Relaxed surfaces of NdCuZn (Pnma)

Miller indices refer to the conventional cell with roughly a = 7.2 Å, b = 4.5 Å, c = 7.4 Å. A slab's termination, or an adsorbate's site, needn't be the most stable one. Unless it was free, the lattice is the bulk crystal's, which may come from another functional.

A (101) slab (8 Cu, 8 Nd and 8 Zn atoms), relaxed in RPBE:
24
Lattice="4.5576 0 0 0 10.5679 0 0 0 24.0055" pbc="T T F"
Nd 3.418 1.805 7.879
Zn 3.418 5.053 8.031
Nd 1.139 7.185 7.953
Cu 1.139 10.336 8.206
Cu 1.139 4.061 8.7
Zn 3.418 9.346 8.703
Zn 1.139 1.731 9.929
Cu 3.418 7.017 9.911
Zn 1.139 6.053 10.809
Cu 3.418 0.821 10.853
Nd 3.418 3.859 10.867
Nd 1.139 9.27 10.989
Nd 3.418 6.829 13.017
Nd 1.139 1.672 13.138
Cu 1.139 4.71 13.153
Zn 3.418 10.046 13.196
Zn 3.418 3.801 14.077
Cu 1.139 9.082 14.095
Cu 3.418 1.471 15.305
Zn 1.139 6.753 15.303
Cu 3.418 5.764 15.8
Zn 1.139 0.479 15.975
Nd 1.139 3.726 16.127
Nd 3.418 8.914 16.052

A (101) slab with N added as an adsorbate (16 Cu, 1 N, 16 Nd and 16 Zn atoms), relaxed in RPBE with the first 24 atoms held:
49
Lattice="9.1153 0 0 0 10.5679 0 0 0 24.0055" pbc="T T F"
Nd 3.418 1.805 6.629
Nd 7.976 1.805 6.629
Nd 1.139 7.185 6.703
Nd 5.697 7.185 6.703
Zn 3.418 5.053 6.781
Zn 7.976 5.053 6.781
Cu 1.139 10.336 6.956
Cu 5.697 10.336 6.956
Cu 1.139 4.061 7.45
Cu 5.697 4.061 7.45
Zn 3.418 9.346 7.453
Zn 7.976 9.346 7.453
Zn 1.139 1.731 8.679
Zn 5.697 1.731 8.679
Cu 3.418 7.017 8.661
Cu 7.976 7.017 8.661
Cu 3.418 0.821 9.603
Cu 7.976 0.821 9.603
Nd 3.418 3.859 9.617
Nd 7.976 3.859 9.617
Zn 1.139 6.053 9.559
Zn 5.697 6.053 9.559
Nd 1.139 9.27 9.739
Nd 5.697 9.27 9.739
Nd 3.418 6.787 11.75
Nd 7.976 6.859 11.784
Nd 1.173 1.683 11.856
Nd 5.664 1.683 11.856
Cu 1.133 4.696 11.924
Cu 5.703 4.696 11.924
Zn 3.418 10.022 11.95
Zn 7.976 10.102 12.011
Zn 3.418 3.783 12.83
Zn 7.976 3.789 12.785
Cu 1.15 9.013 12.822
Cu 5.686 9.013 12.822
Cu 3.418 1.425 14.003
Zn 1.112 6.708 14.062
Zn 5.725 6.708 14.062
Cu 7.976 1.574 14.197
Zn 1.135 0.417 14.622
Zn 5.702 0.417 14.622
Cu 7.976 5.698 14.583
Cu 3.418 5.782 14.55
Nd 7.976 8.842 14.818
Nd 3.418 8.86 14.794
N 7.976 3.628 14.936
Nd 1.128 3.668 15.032
Nd 5.709 3.668 15.032

A (101) slab with N added as an adsorbate (16 Cu, 1 N, 16 Nd and 16 Zn atoms), relaxed in RPBE with the first 24 atoms held:
49
Lattice="9.1153 0 0 0 10.5679 0 0 0 24.0055" pbc="T T F"
Nd 3.418 1.805 6.629
Nd 7.976 1.805 6.629
Nd 1.139 7.185 6.703
Nd 5.697 7.185 6.703
Zn 3.418 5.053 6.781
Zn 7.976 5.053 6.781
Cu 1.139 10.336 6.956
Cu 5.697 10.336 6.956
Cu 1.139 4.061 7.45
Cu 5.697 4.061 7.45
Zn 3.418 9.346 7.453
Zn 7.976 9.346 7.453
Zn 1.139 1.731 8.679
Zn 5.697 1.731 8.679
Cu 3.418 7.017 8.661
Cu 7.976 7.017 8.661
Cu 3.418 0.821 9.603
Cu 7.976 0.821 9.603
Nd 3.418 3.859 9.617
Nd 7.976 3.859 9.617
Zn 1.139 6.053 9.559
Zn 5.697 6.053 9.559
Nd 1.139 9.27 9.739
Nd 5.697 9.27 9.739
Nd 7.976 6.8 11.745
Nd 3.418 6.85 11.772
Nd 1.117 1.704 11.864
Nd 5.719 1.704 11.864
Cu 1.152 4.716 11.939
Cu 5.684 4.716 11.939
Zn 7.976 10.043 11.944
Zn 3.418 10.076 11.95
Cu 1.128 9.067 12.813
Cu 5.708 9.067 12.813
Zn 3.418 3.791 12.882
Zn 7.976 3.802 12.85
Cu 3.418 1.388 13.998
Cu 7.976 1.448 14.001
Zn 1.154 6.754 14.031
Zn 5.682 6.754 14.031
Zn 1.117 0.447 14.641
Zn 5.719 0.447 14.641
Cu 7.976 5.795 14.566
Cu 3.418 5.854 14.617
Nd 3.418 8.884 14.805
Nd 7.976 8.878 14.793
Nd 1.199 3.702 15.065
Nd 5.638 3.702 15.065
N 3.418 3.962 15.131

A (101) slab with N added as an adsorbate (16 Cu, 1 N, 16 Nd and 16 Zn atoms), relaxed in RPBE with the first 24 atoms held:
49
Lattice="9.1153 0 0 0 10.5679 0 0 0 24.0055" pbc="T T F"
Nd 3.418 1.805 6.629
Nd 7.976 1.805 6.629
Nd 1.139 7.185 6.703
Nd 5.697 7.185 6.703
Zn 3.418 5.053 6.781
Zn 7.976 5.053 6.781
Cu 1.139 10.336 6.956
Cu 5.697 10.336 6.956
Cu 1.139 4.061 7.45
Cu 5.697 4.061 7.45
Zn 3.418 9.346 7.453
Zn 7.976 9.346 7.453
Zn 1.139 1.731 8.679
Zn 5.697 1.731 8.679
Cu 3.418 7.017 8.661
Cu 7.976 7.017 8.661
Cu 3.418 0.821 9.603
Cu 7.976 0.821 9.603
Nd 3.418 3.859 9.617
Nd 7.976 3.859 9.617
Zn 1.139 6.053 9.559
Zn 5.697 6.053 9.559
Nd 1.139 9.27 9.739
Nd 5.697 9.27 9.739
Cu 5.697 4.649 11.848
Nd 3.454 6.83 11.785
Nd 7.94 6.83 11.785
Nd 1.139 1.626 11.866
Nd 5.697 1.64 11.888
Cu 1.139 4.709 11.902
Zn 3.427 10.012 12.001
Zn 7.967 10.012 12.001
Zn 3.396 3.769 12.806
Zn 7.998 3.769 12.806
Cu 1.139 9.059 12.814
Cu 5.697 9.068 12.845
Zn 1.139 6.733 13.975
Cu 3.429 1.464 14.064
Cu 7.965 1.464 14.064
Zn 5.697 6.843 14.256
Cu 3.416 5.755 14.507
Cu 7.978 5.755 14.507
Zn 1.139 0.522 14.725
Zn 5.697 0.51 14.772
Nd 5.697 3.723 14.821
Nd 1.139 3.733 14.861
Nd 3.43 8.918 14.988
Nd 7.964 8.918 14.988
N 5.697 9.019 15.035
